Relaxed structures from a DFT study of a Ga vacancy near the interface of pseudomorphic Al0.5Ga0.5N on GaN(0001)

They can include metastable forms and reference structures, such as a clean host or a free molecule. Learned potentials proposed many of the starting structures, and made any amorphous part.

A periodic cell (Al40Ga119N160, charge +4, net moment 1 μB), relaxed in r2SCAN:
319
Lattice="12.7344 0 0 0 11.0283 0 0 0 25.6158" pbc="T T T"
N 0.012 1.826 0.731
N 3.189 1.825 0.689
N 6.374 1.826 0.738
N 9.558 1.826 0.687
N 1.597 4.585 0.689
N 4.784 4.589 0.727
N 7.965 4.583 0.692
N 11.154 4.586 0.732
N 0.008 7.34 0.687
N 3.191 7.341 0.697
N 6.369 7.339 0.679
N 9.562 7.344 0.737
N 1.609 10.093 0.711
N 4.772 10.091 0.665
N 7.968 10.1 0.736
N 11.152 10.097 0.687
Ga 1.606 0.907 1.37
Ga 4.776 0.899 1.359
Ga 7.973 0.913 1.377
Ga 11.143 0.906 1.363
Ga 0.01 3.667 1.376
Ga 3.188 3.661 1.365
Ga 6.381 3.67 1.374
Ga 9.552 3.662 1.362
Ga 1.596 6.421 1.36
Ga 4.787 6.427 1.369
Ga 7.959 6.419 1.361
Ga 11.154 6.424 1.377
Ga 0.004 9.18 1.36
Ga 3.198 9.179 1.368
Ga 6.366 9.177 1.355
Ga 9.565 9.185 1.377
N 1.597 0.909 3.31
N 4.775 0.907 3.303
N 7.963 0.914 3.316
N 11.144 0.912 3.307
N 0.006 3.67 3.314
N 3.185 3.668 3.307
N 6.369 3.671 3.313
N 9.552 3.67 3.306
N 1.596 6.428 3.302
N 4.776 6.43 3.308
N 7.957 6.428 3.305
N 11.149 6.428 3.315
N 0.004 9.184 3.303
N 3.188 9.182 3.306
N 6.365 9.183 3.3
N 9.555 9.186 3.316
Ga 0.003 1.83 3.949
Ga 6.367 1.831 3.949
Ga 4.777 4.59 3.95
Ga 11.144 4.588 3.95
Ga 9.551 7.346 3.949
Ga 7.958 10.103 3.949
Ga 3.187 1.83 3.953
Ga 9.554 1.833 3.952
Ga 1.596 4.59 3.952
Ga 7.962 4.59 3.951
Ga 0.005 7.348 3.953
Ga 3.186 7.346 3.953
Ga 6.368 7.348 3.952
Ga 1.596 10.101 3.951
Ga 4.778 10.102 3.954
Ga 11.147 10.104 3.953
N 0 1.835 5.901
N 3.182 1.835 5.905
N 6.362 1.836 5.902
N 9.548 1.837 5.901
N 1.591 4.596 5.903
N 4.772 4.596 5.902
N 7.956 4.594 5.9
N 11.14 4.593 5.9
N 9.547 7.35 5.899
N 0 7.351 5.905
N 3.181 7.353 5.905
N 6.362 7.352 5.904
N 1.592 10.106 5.904
N 4.771 10.107 5.906
N 7.953 10.106 5.901
N 11.142 10.107 5.903
Ga 1.589 0.916 6.536
Ga 4.773 0.916 6.538
Ga 7.955 0.918 6.531
Ga 11.139 0.919 6.529
Ga 3.182 3.675 6.53
Ga 6.364 3.675 6.531
Ga 9.547 3.675 6.531
Ga 12.731 3.675 6.529
Ga 1.591 6.433 6.537
Ga 4.771 6.433 6.538
Ga 7.955 6.431 6.53
Ga 11.138 6.431 6.529
Ga -0.001 9.19 6.536
Ga 3.181 9.189 6.541
Ga 6.363 9.19 6.537
Ga 9.546 9.188 6.529
N 1.585 0.918 8.502
N 4.769 0.917 8.502
N 7.951 0.923 8.491
N 11.134 0.923 8.486
N 3.178 3.679 8.489
N 6.359 3.68 8.492
N 9.541 3.68 8.489
N 12.727 3.68 8.49
N 1.589 6.438 8.501
N 4.764 6.438 8.503
N 7.95 6.436 8.489
N 11.133 6.436 8.489
N 3.177 9.193 8.51
N 6.355 9.195 8.501
N 9.541 9.192 8.49
N 12.731 9.196 8.499
Ga 3.179 1.845 9.111
Ga 6.362 1.844 9.114
Ga 9.543 1.844 9.109
Ga 12.722 1.842 9.108
Ga 1.585 4.594 9.108
Ga 4.768 4.595 9.112
Ga 7.952 4.6 9.113
Ga 11.132 4.597 9.109
Ga 3.175 7.357 9.128
Ga 6.363 7.355 9.111
Ga 9.539 7.354 9.111
Ga 12.723 7.354 9.106
Ga 1.585 10.111 9.126
Ga 4.768 10.112 9.128
Ga 7.951 10.115 9.112
Ga 11.131 10.116 9.104
N 6.357 1.85 11.084
N 9.54 1.848 11.074
N 12.716 1.844 11.076
N 3.177 1.854 11.079
N 1.583 4.597 11.076
N 4.763 4.6 11.082
N 7.947 4.605 11.081
N 11.126 4.6 11.077
N 3.169 7.365 11.124
N 6.36 7.36 11.078
N 9.531 7.358 11.08
N 12.718 7.357 11.072
N 1.585 10.113 11.121
N 4.76 10.114 11.123
N 7.944 10.119 11.081
N 11.128 10.121 11.069
Ga 1.579 0.948 11.677
Ga 4.767 0.944 11.697
Ga 7.951 0.931 11.69
Ga 11.125 0.927 11.695
Ga 3.174 3.689 11.705
Ga 6.358 3.689 11.697
Ga 9.535 3.682 11.7
Ga 12.717 3.684 11.684
Ga 1.561 6.428 11.684
Ga 4.78 6.433 11.684
Ga 7.946 6.438 11.707
Ga 11.121 6.437 11.684
Ga 3.173 9.2 11.715
Ga 6.37 9.189 11.699
Ga 9.538 9.198 11.684
Ga 12.702 9.191 11.68
N 1.607 0.978 13.649
N 4.74 0.935 13.681
N 11.095 0.912 13.678
N 7.976 0.953 13.66
N 0.008 3.705 13.652
N 3.147 3.679 13.695
N 6.381 3.717 13.673
N 9.501 3.671 13.681
N 1.523 6.408 13.671
N 7.905 6.429 13.694
N 4.806 6.452 13.659
N 11.148 6.459 13.651
N 6.342 9.175 13.687
N 9.564 9.216 13.652
N 12.664 9.178 13.665
N 3.197 9.22 13.86
Al 3.176 1.863 14.244
Al 9.538 1.855 14.242
Ga 12.703 1.863 14.249
Al 1.566 4.587 14.238
Ga 11.12 4.607 14.249
Ga 3.16 7.259 14.191
Ga 9.532 7.363 14.248
Al 12.699 7.357 14.227
Al 11.108 10.125 14.234
Ga 1.482 10.176 14.183
Al 4.842 10.168 14.203
Ga 6.37 1.869 14.259
Ga 4.769 4.609 14.282
Al 7.949 4.61 14.25
Al 6.354 7.36 14.264
Ga 7.963 10.129 14.25
N 1.543 4.579 16.145
N 12.672 7.348 16.134
Al 3.157 9.209 16.06
N 4.761 10.124 16.147
N 11.092 10.103 16.143
N 3.143 1.837 16.159
N 9.508 1.835 16.15
N 0.017 1.863 16.226
N 6.383 1.889 16.24
N 7.91 4.593 16.159
N 11.156 4.623 16.224
N 6.29 7.348 16.198
N 3.168 7.369 16.22
N 9.555 7.381 16.224
N 7.978 10.148 16.228
N 1.578 10.152 16.21
N 4.779 4.676 16.294
Ga 1.546 6.437 16.739
Ga 12.696 9.19 16.739
Al 1.583 0.941 16.752
Ga 4.763 0.948 16.762
Al 7.955 0.946 16.771
Ga 11.118 0.927 16.767
Ga 3.158 3.693 16.783
Al 6.356 3.716 16.787
Ga 9.53 3.684 16.78
Al 12.715 3.686 16.764
Ga 7.938 6.436 16.774
Al 11.117 6.44 16.764
Al 4.715 6.505 16.817
Ga 6.368 9.206 16.765
Al 9.54 9.201 16.761
N 1.632 0.942 18.667
N 4.753 0.922 18.741
N 11.101 0.897 18.745
N 7.99 0.963 18.68
N 0.013 3.685 18.674
N 6.379 3.752 18.695
N 1.318 6.277 18.665
N 7.912 6.419 18.746
N 11.145 6.454 18.672
N 6.382 9.185 18.745
N 9.582 9.205 18.668
N 12.67 9.168 18.727
N 3.149 3.654 18.765
N 9.507 3.667 18.752
N 4.683 6.59 18.875
Al 3.187 1.832 19.334
Ga 6.414 1.908 19.327
Al 9.547 1.854 19.322
Ga 12.692 1.865 19.319
Al 1.571 4.524 19.323
Al 7.96 4.606 19.334
Ga 11.13 4.602 19.319
Ga 9.546 7.36 19.32
Al 12.66 7.36 19.318
Al 11.087 10.117 19.316
Ga 8.037 10.151 19.326
Ga 4.755 4.56 19.388
Al 6.463 7.406 19.371
Ga 1.285 10.278 19.397
Al 5.116 10.298 19.426
N 3.822 7.501 19.535
N 3.675 7.434 20.802
N 3.16 1.808 21.216
N 9.531 1.809 21.212
N 1.562 4.53 21.21
N 7.94 4.568 21.222
N 6.42 7.335 21.23
N 12.689 7.331 21.203
N 1.643 10.1 21.239
N 4.791 10.115 21.203
N 11.126 10.074 21.204
N 0.043 1.821 21.272
N 6.42 1.847 21.28
N 4.831 4.559 21.311
N 11.188 4.603 21.282
N 9.597 7.372 21.276
N 8.015 10.129 21.28
Al 3.239 9.253 21.785
Al 1.615 0.935 21.885
Al 7.989 0.918 21.88
Ga 11.131 0.897 21.878
Ga 4.79 0.957 21.903
Ga 3.191 3.646 21.906
Al 6.418 3.649 21.893
Al 12.711 3.619 21.877
Ga 9.552 3.653 21.879
Al 4.958 6.341 21.862
Ga 8.013 6.404 21.897
Al 11.106 6.414 21.876
Ga 6.427 9.175 21.911
Al 9.572 9.186 21.88
Ga 12.707 9.168 21.901
Ga 1.289 6.233 21.953
N 4.822 6.444 23.712
N 3.238 9.167 23.655
N 1.644 0.915 23.751
N 4.752 0.884 23.823
N 8.007 0.931 23.759
N 11.12 0.886 23.817
N 3.16 3.637 23.83
N 9.53 3.645 23.821
N 0.05 3.679 23.752
N 6.418 3.683 23.767
N 1.568 6.396 23.8
N 7.943 6.4 23.829
N 11.194 6.443 23.752
N 6.351 9.161 23.825
N 9.601 9.201 23.758
N 12.714 9.159 23.818
Ga 0.012 1.819 24.418
Al 3.192 1.815 24.43
Ga 6.393 1.827 24.427
Al 9.559 1.827 24.421
Al 1.6 4.548 24.438
Ga 4.797 4.577 24.416
Al 7.973 4.579 24.428
Ga 11.156 4.583 24.417
Ga 3.216 7.341 24.387
Al 6.385 7.34 24.419
Ga 9.568 7.35 24.425
Al 12.72 7.35 24.436
Ga 1.617 10.09 24.398
Al 4.786 10.089 24.4
Ga 7.987 10.111 24.424
Al 11.144 10.103 24.425

A periodic cell (Al40Ga119N160, charge +3), relaxed in r2SCAN:
319
Lattice="12.7344 0 0 0 11.0283 0 0 0 25.6158" pbc="T T T"
N 0.012 1.825 0.727
N 3.188 1.824 0.686
N 6.373 1.825 0.737
N 9.557 1.825 0.686
N 1.596 4.585 0.681
N 4.782 4.588 0.724
N 7.964 4.582 0.691
N 11.153 4.584 0.728
N 0.009 7.338 0.678
N 3.191 7.34 0.694
N 6.369 7.338 0.678
N 9.562 7.343 0.736
N 1.609 10.091 0.707
N 4.772 10.09 0.664
N 7.967 10.099 0.736
N 11.151 10.096 0.685
Ga 6.365 9.176 1.35
Ga 1.605 0.906 1.363
Ga 4.774 0.899 1.353
Ga 7.972 0.913 1.372
Ga 11.143 0.905 1.356
Ga 0.01 3.666 1.367
Ga 3.186 3.661 1.356
Ga 6.379 3.669 1.369
Ga 9.553 3.661 1.356
Ga 1.595 6.419 1.351
Ga 4.786 6.426 1.362
Ga 7.959 6.418 1.356
Ga 11.155 6.423 1.369
Ga 0.005 9.177 1.351
Ga 3.196 9.177 1.361
Ga 9.564 9.183 1.371
N 1.596 0.908 3.306
N 4.774 0.906 3.3
N 7.962 0.913 3.314
N 11.143 0.911 3.303
N 0.005 3.669 3.309
N 3.184 3.667 3.302
N 6.368 3.67 3.311
N 9.551 3.668 3.303
N 1.595 6.426 3.297
N 4.776 6.429 3.304
N 7.957 6.426 3.303
N 11.149 6.427 3.31
N 0.003 9.182 3.298
N 3.187 9.181 3.303
N 6.364 9.182 3.298
N 9.555 9.185 3.313
Ga 0.003 1.829 3.944
Ga 3.186 1.829 3.948
Ga 6.365 1.83 3.946
Ga 9.553 1.832 3.949
Ga 1.595 4.589 3.947
Ga 4.775 4.589 3.945
Ga 7.961 4.589 3.947
Ga 11.144 4.587 3.945
Ga 0.004 7.346 3.948
Ga 3.184 7.345 3.948
Ga 6.367 7.347 3.948
Ga 9.551 7.345 3.944
Ga 1.594 10.1 3.946
Ga 4.777 10.101 3.95
Ga 7.957 10.102 3.946
Ga 11.147 10.103 3.948
N -0.001 1.834 5.897
N 3.181 1.833 5.901
N 6.361 1.834 5.9
N 9.547 1.835 5.899
N 1.59 4.595 5.898
N 4.771 4.595 5.898
N 7.955 4.592 5.898
N 11.139 4.591 5.896
N 9.546 7.349 5.896
N -0.001 7.35 5.901
N 3.18 7.351 5.901
N 6.361 7.351 5.902
N 1.591 10.105 5.9
N 4.77 10.105 5.903
N 7.952 10.105 5.899
N 11.142 10.105 5.9
Ga 1.588 0.914 6.535
Ga 4.772 0.915 6.537
Ga 7.954 0.917 6.531
Ga 11.139 0.917 6.529
Ga 3.18 3.674 6.529
Ga 6.363 3.674 6.53
Ga 9.546 3.674 6.53
Ga 12.73 3.674 6.528
Ga 1.59 6.431 6.535
Ga 4.77 6.432 6.537
Ga 7.954 6.43 6.53
Ga 11.137 6.43 6.528
Ga 3.18 9.188 6.54
Ga 6.361 9.189 6.537
Ga 9.546 9.187 6.529
Ga 12.733 9.189 6.534
N 1.584 0.917 8.499
N 4.768 0.916 8.5
N 7.949 0.922 8.49
N 11.133 0.922 8.485
N 3.176 3.677 8.486
N 6.358 3.679 8.49
N 9.54 3.679 8.487
N 12.725 3.678 8.487
N 1.587 6.436 8.496
N 4.763 6.437 8.5
N 7.949 6.435 8.487
N 11.132 6.435 8.487
N 3.175 9.192 8.506
N 6.354 9.194 8.499
N 9.54 9.191 8.488
N 12.73 9.195 8.495
Ga 3.177 1.844 9.114
Ga 6.36 1.843 9.117
Ga 9.542 1.843 9.112
Ga 12.721 1.841 9.111
Ga 1.584 4.594 9.111
Ga 4.766 4.595 9.116
Ga 7.95 4.598 9.116
Ga 11.131 4.596 9.113
Ga 3.174 7.356 9.131
Ga 6.361 7.354 9.115
Ga 9.539 7.353 9.114
Ga 12.723 7.353 9.108
Ga 1.585 10.109 9.129
Ga 4.765 10.11 9.132
Ga 7.95 10.113 9.115
Ga 11.131 10.114 9.107
N 6.354 1.849 11.085
N 9.539 1.847 11.074
N 12.715 1.843 11.075
N 3.175 1.853 11.079
N 1.582 4.596 11.072
N 4.761 4.6 11.081
N 7.946 4.604 11.081
N 11.125 4.598 11.076
N 3.167 7.364 11.118
N 6.358 7.358 11.078
N 9.53 7.356 11.08
N 12.717 7.356 11.069
N 1.584 10.111 11.118
N 4.758 10.113 11.12
N 7.942 10.117 11.081
N 11.127 10.119 11.069
Ga 1.578 0.945 11.683
Ga 4.764 0.941 11.703
Ga 7.949 0.93 11.696
Ga 11.124 0.926 11.701
Ga 3.171 3.689 11.713
Ga 6.355 3.689 11.704
Ga 9.534 3.682 11.707
Ga 12.717 3.684 11.692
Ga 1.561 6.428 11.693
Ga 4.775 6.433 11.692
Ga 7.944 6.437 11.714
Ga 11.123 6.436 11.692
Ga 3.171 9.196 11.73
Ga 6.366 9.188 11.705
Ga 9.537 9.196 11.69
Ga 12.702 9.188 11.688
N 4.737 0.933 13.683
N 11.094 0.911 13.678
N 1.605 0.975 13.65
N 7.974 0.952 13.662
N 0.007 3.705 13.653
N 3.144 3.679 13.695
N 6.378 3.716 13.676
N 9.5 3.67 13.683
N 1.522 6.406 13.665
N 7.903 6.428 13.696
N 4.802 6.452 13.659
N 11.149 6.458 13.652
N 6.338 9.174 13.689
N 9.562 9.215 13.653
N 12.664 9.175 13.666
N 3.195 9.218 13.839
Al 9.537 1.854 14.25
Ga 3.153 7.255 14.218
Al 12.705 7.352 14.248
Al 11.109 10.122 14.242
Ga 1.486 10.171 14.194
Al 4.832 10.163 14.211
Al 3.172 1.863 14.252
Ga 6.367 1.868 14.267
Ga 12.703 1.863 14.259
Al 1.565 4.593 14.259
Ga 4.764 4.611 14.294
Al 7.947 4.609 14.259
Ga 11.122 4.607 14.262
Al 6.349 7.357 14.273
Ga 9.533 7.361 14.259
Ga 7.96 10.127 14.257
N 1.541 4.579 16.149
N 12.673 7.345 16.14
Al 3.152 9.199 16.096
N 11.089 10.101 16.146
N 3.14 1.835 16.162
N 9.505 1.834 16.154
N 0.014 1.861 16.228
N 6.38 1.889 16.243
N 7.908 4.591 16.163
N 11.155 4.621 16.23
N 6.287 7.346 16.202
N 3.165 7.367 16.216
N 9.553 7.38 16.227
N 4.755 10.122 16.151
N 7.974 10.147 16.231
N 1.577 10.15 16.212
N 4.777 4.678 16.298
Al 1.581 0.939 16.76
Ga 4.757 0.948 16.77
Al 7.953 0.946 16.778
Ga 11.117 0.923 16.778
Ga 3.147 3.698 16.796
Al 6.351 3.719 16.796
Ga 9.531 3.685 16.79
Al 12.722 3.689 16.783
Ga 7.936 6.436 16.784
Al 11.125 6.442 16.783
Al 4.702 6.51 16.835
Ga 6.365 9.202 16.772
Al 9.539 9.199 16.769
Ga 12.693 9.178 16.752
Ga 1.538 6.432 16.862
N 1.632 0.929 18.672
N 4.746 0.92 18.746
N 7.985 0.964 18.684
N 0.011 3.665 18.684
N 6.371 3.754 18.701
N 1.427 6.338 18.732
N 11.132 6.459 18.684
N 9.574 9.204 18.672
N 12.661 9.158 18.731
N 11.095 0.887 18.752
N 3.139 3.655 18.769
N 9.504 3.665 18.758
N 7.904 6.419 18.753
N 6.38 9.187 18.751
N 4.69 6.6 18.889
Al 3.175 1.841 19.335
Ga 6.406 1.91 19.329
Al 9.548 1.853 19.324
Ga 12.691 1.864 19.32
Al 1.557 4.613 19.291
Al 7.957 4.606 19.335
Ga 11.142 4.607 19.312
Al 0 7.303 19.289
Ga 9.552 7.354 19.322
Al 11.089 10.103 19.317
Ga 8.033 10.151 19.329
Ga 4.734 4.575 19.384
Al 6.454 7.403 19.376
Ga 1.281 10.258 19.393
Al 5.103 10.291 19.427
N 3.825 7.524 19.555
N 3.684 7.449 20.826
N 3.158 1.805 21.219
N 9.529 1.808 21.216
N 1.558 4.523 21.208
N 7.939 4.567 21.226
N 6.425 7.335 21.239
N 12.681 7.327 21.203
N 1.645 10.095 21.24
N 4.794 10.12 21.209
N 11.123 10.072 21.209
N 0.041 1.814 21.278
N 6.418 1.848 21.283
N 4.829 4.56 21.313
N 11.186 4.6 21.284
N 9.594 7.372 21.283
N 8.015 10.13 21.285
Al 3.242 9.241 21.778
Al 1.613 0.928 21.88
Al 7.987 0.919 21.878
Ga 11.132 0.894 21.873
Ga 4.786 0.958 21.899
Ga 3.18 3.65 21.892
Al 12.716 3.62 21.865
Al 6.412 3.652 21.889
Ga 9.555 3.655 21.873
Ga 1.305 6.241 21.916
Al 4.952 6.344 21.858
Ga 8.014 6.404 21.896
Al 11.113 6.415 21.866
Ga 6.426 9.175 21.909
Al 9.572 9.183 21.878
Ga 12.707 9.155 21.888
N 0.048 3.676 23.749
N 4.824 6.444 23.714
N 3.239 9.167 23.655
N 1.643 0.913 23.75
N 4.751 0.884 23.824
N 8.005 0.93 23.761
N 11.118 0.884 23.818
N 3.159 3.636 23.826
N 9.529 3.643 23.821
N 6.417 3.682 23.767
N 1.57 6.396 23.785
N 7.942 6.398 23.833
N 11.191 6.441 23.751
N 6.351 9.161 23.827
N 9.6 9.2 23.76
N 12.714 9.158 23.814
Ga 0.012 1.818 24.409
Al 3.19 1.816 24.422
Ga 6.391 1.827 24.422
Al 9.559 1.826 24.416
Al 1.599 4.552 24.422
Ga 4.794 4.576 24.407
Al 7.972 4.577 24.423
Ga 11.156 4.581 24.407
Ga 3.212 7.338 24.377
Al 6.384 7.338 24.414
Ga 9.569 7.347 24.419
Al 12.724 7.346 24.42
Ga 1.616 10.087 24.388
Al 4.784 10.088 24.395
Ga 7.986 10.11 24.42
Al 11.146 10.1 24.418

A periodic cell (Al40Ga119N160, charge +1), relaxed in r2SCAN:
319
Lattice="12.7344 0 0 0 11.0283 0 0 0 25.6158" pbc="T T T"
N 1.607 4.608 0.645
N 0.029 7.346 0.646
N 0.019 1.841 0.722
N 3.195 1.839 0.682
N 6.383 1.839 0.734
N 9.565 1.836 0.684
N 4.793 4.599 0.72
N 7.973 4.591 0.687
N 11.161 4.596 0.72
N 6.384 7.35 0.686
N 3.204 7.354 0.709
N 9.576 7.354 0.731
N 1.613 10.108 0.718
N 4.786 10.107 0.68
N 7.979 10.112 0.738
N 11.161 10.107 0.681
Ga 4.782 0.916 1.342
Ga 11.154 0.917 1.34
Ga 0.027 3.686 1.337
Ga 3.188 3.68 1.327
Ga 9.564 3.673 1.341
Ga 1.606 6.431 1.331
Ga 7.974 6.429 1.342
Ga 11.175 6.437 1.34
Ga 0.014 9.179 1.328
Ga 6.377 9.187 1.342
Ga 1.611 0.922 1.35
Ga 7.98 0.925 1.36
Ga 6.386 3.681 1.355
Ga 4.796 6.437 1.35
Ga 3.204 9.19 1.351
Ga 9.575 9.193 1.358
N 1.602 0.918 3.302
N 4.78 0.917 3.299
N 7.968 0.921 3.31
N 11.15 0.918 3.297
N 0.014 3.679 3.294
N 3.188 3.677 3.288
N 6.375 3.678 3.307
N 9.559 3.676 3.297
N 1.6 6.433 3.289
N 4.784 6.436 3.302
N 7.966 6.433 3.299
N 11.158 6.436 3.296
N 0.009 9.186 3.288
N 3.193 9.19 3.302
N 6.372 9.19 3.299
N 9.562 9.192 3.308
Ga 0.008 1.84 3.929
Ga 3.191 1.84 3.934
Ga 6.372 1.838 3.936
Ga 9.56 1.839 3.938
Ga 1.601 4.597 3.933
Ga 4.78 4.596 3.932
Ga 7.968 4.596 3.937
Ga 11.153 4.596 3.927
Ga 0.011 7.352 3.935
Ga 3.191 7.352 3.934
Ga 6.376 7.353 3.938
Ga 9.561 7.351 3.931
Ga 1.598 10.107 3.932
Ga 4.783 10.11 3.939
Ga 7.965 10.109 3.936
Ga 11.154 10.109 3.935
N 0.001 1.839 5.889
N 3.184 1.838 5.893
N 6.365 1.838 5.894
N 9.551 1.839 5.894
N 1.593 4.597 5.891
N 4.774 4.596 5.891
N 7.959 4.595 5.893
N 11.143 4.595 5.886
N 0.002 7.353 5.893
N 3.183 7.353 5.893
N 6.366 7.353 5.896
N 9.551 7.351 5.889
N 1.593 10.109 5.891
N 4.774 10.109 5.897
N 7.957 10.109 5.894
N 11.145 10.109 5.893
Ga 1.591 0.918 6.525
Ga 4.774 0.919 6.529
Ga 7.957 0.919 6.525
Ga 11.142 0.92 6.522
Ga 3.183 3.676 6.523
Ga 6.365 3.677 6.525
Ga 9.55 3.677 6.524
Ga 12.733 3.677 6.521
Ga 1.592 6.433 6.527
Ga 4.773 6.433 6.527
Ga 7.959 6.433 6.524
Ga 11.141 6.432 6.521
Ga 0.001 9.191 6.526
Ga 3.182 9.19 6.529
Ga 6.365 9.191 6.529
Ga 9.55 9.189 6.522
N 1.584 0.917 8.489
N 4.767 0.916 8.491
N 7.949 0.92 8.486
N 11.133 0.92 8.48
N 3.176 3.675 8.481
N 6.357 3.676 8.485
N 9.54 3.677 8.482
N 12.725 3.676 8.482
N 1.585 6.433 8.487
N 4.764 6.433 8.491
N 7.949 6.432 8.482
N 11.132 6.432 8.482
N 3.175 9.19 8.494
N 6.356 9.191 8.49
N 9.54 9.189 8.483
N 12.728 9.192 8.486
Ga 3.176 1.841 9.114
Ga 6.358 1.84 9.118
Ga 9.541 1.84 9.113
Ga 12.722 1.838 9.111
Ga 1.584 4.592 9.111
Ga 4.765 4.593 9.117
Ga 7.949 4.596 9.117
Ga 11.13 4.594 9.113
Ga 3.173 7.353 9.123
Ga 6.36 7.351 9.113
Ga 9.538 7.35 9.114
Ga 12.723 7.351 9.108
Ga 1.583 10.108 9.123
Ga 4.766 10.108 9.124
Ga 7.949 10.11 9.115
Ga 11.132 10.111 9.107
N 3.172 1.843 11.075
N 6.348 1.841 11.082
N 9.534 1.841 11.072
N 12.713 1.836 11.073
N 1.579 4.59 11.07
N 4.757 4.592 11.079
N 7.94 4.596 11.078
N 11.121 4.592 11.074
N 9.526 7.349 11.076
N 12.714 7.35 11.066
N 3.163 7.354 11.098
N 6.353 7.351 11.073
N 1.578 10.106 11.098
N 4.757 10.107 11.098
N 7.939 10.111 11.078
N 11.124 10.112 11.066
Ga 1.575 0.932 11.691
Ga 4.759 0.927 11.711
Ga 7.942 0.924 11.704
Ga 11.12 0.919 11.707
Ga 3.168 3.679 11.721
Ga 6.348 3.68 11.715
Ga 9.529 3.676 11.715
Ga 12.714 3.677 11.698
Ga 1.562 6.423 11.7
Ga 4.766 6.428 11.698
Ga 7.938 6.43 11.72
Ga 11.12 6.43 11.698
Ga 3.168 9.188 11.723
Ga 6.357 9.182 11.71
Ga 9.533 9.189 11.696
Ga 12.704 9.184 11.695
N 4.727 0.908 13.685
N 7.963 0.943 13.663
N 11.085 0.901 13.678
N 1.601 0.955 13.653
N 0.002 3.693 13.652
N 3.139 3.662 13.696
N 6.367 3.7 13.68
N 9.491 3.661 13.685
N 1.521 6.399 13.666
N 4.788 6.445 13.656
N 7.895 6.415 13.693
N 11.142 6.449 13.652
N 6.326 9.164 13.685
N 9.557 9.206 13.652
N 12.665 9.168 13.668
N 3.189 9.204 13.75
Ga 3.147 7.278 14.235
Ga 1.514 10.14 14.211
Al 4.798 10.129 14.227
Al 3.168 1.843 14.27
Ga 6.347 1.849 14.291
Al 9.526 1.843 14.262
Ga 12.701 1.847 14.269
Al 1.562 4.583 14.268
Ga 4.754 4.607 14.313
Al 7.933 4.596 14.276
Ga 11.116 4.596 14.273
Al 6.337 7.345 14.283
Al 12.7 7.342 14.257
Ga 9.522 7.35 14.274
Ga 7.948 10.116 14.268
Al 11.107 10.111 14.252
N 1.534 4.558 16.149
N 12.661 7.334 16.14
N 11.08 10.09 16.148
N 0.005 1.844 16.229
N 3.135 1.808 16.17
N 9.491 1.822 16.158
N 7.888 4.575 16.173
N 11.145 4.609 16.232
N 6.275 7.33 16.19
N 3.149 7.353 16.218
N 9.537 7.368 16.232
N 1.575 10.133 16.218
N 4.739 10.081 16.155
N 7.969 10.138 16.227
N 6.354 1.862 16.26
N 4.764 4.667 16.298
Al 3.142 9.175 16.289
Al 1.571 0.926 16.784
Ga 4.739 0.896 16.832
Al 7.937 0.933 16.8
Ga 11.105 0.913 16.796
Ga 3.143 3.676 16.815
Al 6.327 3.698 16.827
Ga 9.514 3.676 16.807
Al 12.713 3.674 16.796
Ga 7.912 6.426 16.819
Al 11.111 6.433 16.798
Ga 6.371 9.178 16.799
Al 9.529 9.189 16.791
Ga 12.681 9.164 16.772
Ga 1.524 6.408 16.883
Al 4.69 6.505 16.886
N 1.613 0.903 18.685
N 7.969 0.958 18.695
N 12.728 3.639 18.686
N 6.328 3.721 18.723
N 1.379 6.298 18.734
N 11.108 6.454 18.687
N 6.413 9.169 18.742
N 9.569 9.203 18.685
N 12.663 9.156 18.734
N 4.698 0.749 18.788
N 11.079 0.882 18.759
N 3.134 3.615 18.77
N 9.487 3.659 18.764
N 7.882 6.409 18.774
N 4.704 6.64 18.85
Al 3.181 1.79 19.345
Ga 6.336 1.827 19.342
Al 9.527 1.846 19.334
Ga 12.69 1.841 19.338
Al 1.55 4.582 19.299
Al 7.923 4.592 19.344
Ga 11.134 4.602 19.319
Ga 9.525 7.346 19.338
Al 12.716 7.298 19.299
Ga 7.993 10.14 19.34
Al 11.09 10.098 19.329
Ga 4.69 4.647 19.379
Al 6.373 7.391 19.4
Al 4.887 9.925 19.449
Ga 1.355 10.193 19.405
N 4.056 7.835 19.668
N 3.478 7.462 21.028
N 3.164 1.808 21.229
N 9.528 1.816 21.224
N 1.577 4.554 21.199
N 7.94 4.571 21.234
N 12.716 7.34 21.196
N 11.126 10.086 21.218
N 0.045 1.842 21.291
N 6.408 1.858 21.295
N 4.82 4.619 21.314
N 11.189 4.609 21.282
N 6.43 7.338 21.271
N 9.615 7.372 21.297
N 1.652 10.11 21.276
N 4.791 10.109 21.277
N 8.017 10.135 21.299
Ga 1.656 6.446 21.654
Al 3.248 9.208 21.849
Al 1.616 0.936 21.879
Ga 4.787 0.933 21.886
Al 7.979 0.927 21.875
Ga 11.141 0.911 21.872
Al 0.02 3.682 21.854
Ga 3.183 3.671 21.865
Al 6.391 3.678 21.871
Ga 9.56 3.669 21.866
Al 4.886 6.436 21.86
Ga 8.013 6.416 21.893
Al 11.177 6.428 21.855
Ga 6.417 9.179 21.916
Al 9.576 9.189 21.874
Ga 12.721 9.157 21.874
N 0.058 3.698 23.745
N 1.621 6.433 23.694
N 4.84 6.461 23.744
N 11.21 6.453 23.747
N 3.24 9.201 23.727
N 1.648 0.933 23.758
N 4.758 0.9 23.833
N 8.012 0.942 23.765
N 11.126 0.899 23.823
N 3.172 3.652 23.815
N 6.424 3.697 23.762
N 9.538 3.655 23.822
N 7.96 6.409 23.843
N 6.362 9.173 23.85
N 9.61 9.212 23.764
N 12.723 9.174 23.812
Ga 0.023 1.846 24.392
Al 3.198 1.838 24.407
Ga 6.391 1.843 24.405
Al 9.566 1.838 24.405
Al 1.617 4.613 24.352
Ga 4.8 4.598 24.387
Al 7.979 4.589 24.41
Ga 11.17 4.598 24.387
Al 0.045 7.342 24.354
Ga 3.213 7.348 24.377
Al 6.396 7.348 24.411
Ga 9.592 7.354 24.401
Ga 1.619 10.107 24.39
Al 4.793 10.107 24.402
Ga 7.994 10.119 24.411
Al 11.16 10.109 24.405
